Relaxed structures from a DFT study of perovskite BaTiO3 with 1 Y for Ti and 1 F for O in 8 formula units; lowest arrangement found, stress-free

They can include metastable forms, forms that only their symmetry keeps from distorting, and reference structures, such as a clean host or a free molecule. Many lattices were held, and may come from another functional. Learned potentials proposed many of the starting structures, and made any amorphous part.

A crystal, started in the perovskite structure (8 Ba, 1 F, 23 O, 7 Ti and 1 Y atoms), relaxed in PBEsol with the lattice free:
40
Lattice="8.1255 0.0151 0.0007 0.0151 8.0692 0.0009 0.0007 0.0009 8.108" pbc="T T T"
O 6.128 2.054 0.044
Ba 8.124 3.996 0.024
Ba 4.072 8.02 0.034
Ba 8.111 8.042 0.004
O 2.071 2.039 0.1
Ba 4.049 4.018 0.055
O 2.121 6.101 0.15
Ti 1.94 1.93 1.933
Ti 6.032 1.954 1.91
O 2.06 0.087 2.049
O 6.139 0.077 2.017
O 6.151 4.066 2.022
Ti 1.926 5.937 2.018
O 0.055 6.05 1.995
O 4.202 6.056 1.99
O 0.059 2.037 2.051
O 4.175 2.05 2.052
O 2.063 4.061 2.052
Ti 6.053 5.957 2.091
O 2.119 6.109 3.888
O 6.143 6.06 3.942
Ba 8.102 4.021 4.028
Ba 4.088 4.05 3.975
Ba 4.105 8.002 3.952
Ba 8.106 8.043 4.007
O 2.073 2.039 4.106
O 6.131 2.058 4.137
Ti 2.206 2.019 5.942
Ti 5.975 1.947 5.979
O 4.251 6.126 6.013
O 7.981 6.117 6.004
O 6.115 0.142 6.104
O 4.09 2.04 6.077
F 8.09 2.06 6.103
O 6.119 4.039 6.106
Y 2.047 6.057 6.069
O 1.942 0.196 6.156
O 1.956 3.868 6.153
Ti 6.116 5.916 6.2
O 6.145 6.059 8.072

A crystal, started in the perovskite structure (8 Ba, 1 F, 23 O, 7 Ti and 1 Y atoms), relaxed in r2SCAN+rVV10 with the lattice free:
40
Lattice="8.1528 0.0148 0.0006 0.0149 8.1008 0.0008 0.0006 0.0008 8.1373" pbc="T T T"
O 6.147 2.061 0.048
Ba 8.154 4.014 0.021
Ba 4.088 8.054 0.033
Ba 8.141 8.08 0.003
O 2.071 2.044 0.103
Ba 4.065 4.037 0.051
O 2.119 6.119 0.154
Ti 1.944 1.937 1.937
Ti 6.051 1.96 1.914
O 6.159 0.086 2.023
O 6.17 4.085 2.029
Ti 1.928 5.958 2.025
O 0.056 6.073 2.002
O 4.222 6.08 1.998
O 2.065 0.095 2.055
O 0.063 2.044 2.058
O 4.193 2.056 2.056
O 2.067 4.08 2.057
Ti 6.073 5.977 2.101
O 2.116 6.127 3.898
Ba 8.133 4.037 4.045
Ba 4.101 4.067 3.994
O 6.163 6.083 3.95
Ba 4.118 8.038 3.971
Ba 8.134 8.081 4.025
O 2.079 2.045 4.126
O 6.148 2.065 4.159
Ti 2.214 2.026 5.962
Ti 5.992 1.955 6.001
O 4.269 6.138 6.04
O 8.004 6.135 6.033
O 6.134 0.151 6.124
O 4.103 2.047 6.099
F 8.12 2.063 6.124
O 6.14 4.055 6.129
Y 2.054 6.081 6.091
O 1.961 0.198 6.168
O 1.972 3.879 6.167
Ti 6.137 5.935 6.225
O 6.163 6.081 8.097

A crystal, started in the perovskite structure (8 Ba, 1 F, 23 O, 7 Ti and 1 Y atoms), relaxed in LDA with the lattice free:
40
Lattice="8.0503 0.0112 -0.0004 0.0113 7.9791 -0.0003 -0.0004 -0.0003 8.015" pbc="T T T"
O 6.072 2.023 0.029
Ba 4.018 3.978 0.05
Ba 8.045 3.955 0.02
Ba 4.037 7.935 0.034
Ba 8.036 7.956 0.005
O 2.052 2.012 0.079
O 2.106 6.031 0.146
Ti 1.933 1.918 1.918
Ti 5.985 1.944 1.906
O 2.039 0.072 2.021
O 6.077 0.056 1.996
O 0.05 2.008 2.02
O 4.123 2.018 2.022
O 2.042 4.002 2.024
O 6.086 4.006 1.998
Ti 1.916 5.884 1.995
O 0.045 5.98 1.975
O 4.149 5.983 1.971
Ti 5.999 5.911 2.058
O 2.104 6.039 3.845
Ba 4.05 4.004 3.93
O 6.08 5.988 3.914
Ba 4.063 7.92 3.914
O 2.048 2.011 4.048
Ba 8.029 3.973 3.979
Ba 8.032 7.957 3.965
O 6.074 2.026 4.072
Ti 5.924 1.929 5.925
Ti 2.178 1.993 5.89
O 7.907 6.042 5.934
O 4.205 6.054 5.944
O 6.059 0.119 6.03
O 4.051 2.009 6.006
F 8.016 2.027 6.026
O 6.06 3.981 6.029
Y 2.025 5.986 6
O 1.906 0.187 6.084
O 1.919 3.823 6.081
Ti 6.058 5.865 6.108
O 6.083 5.987 7.988
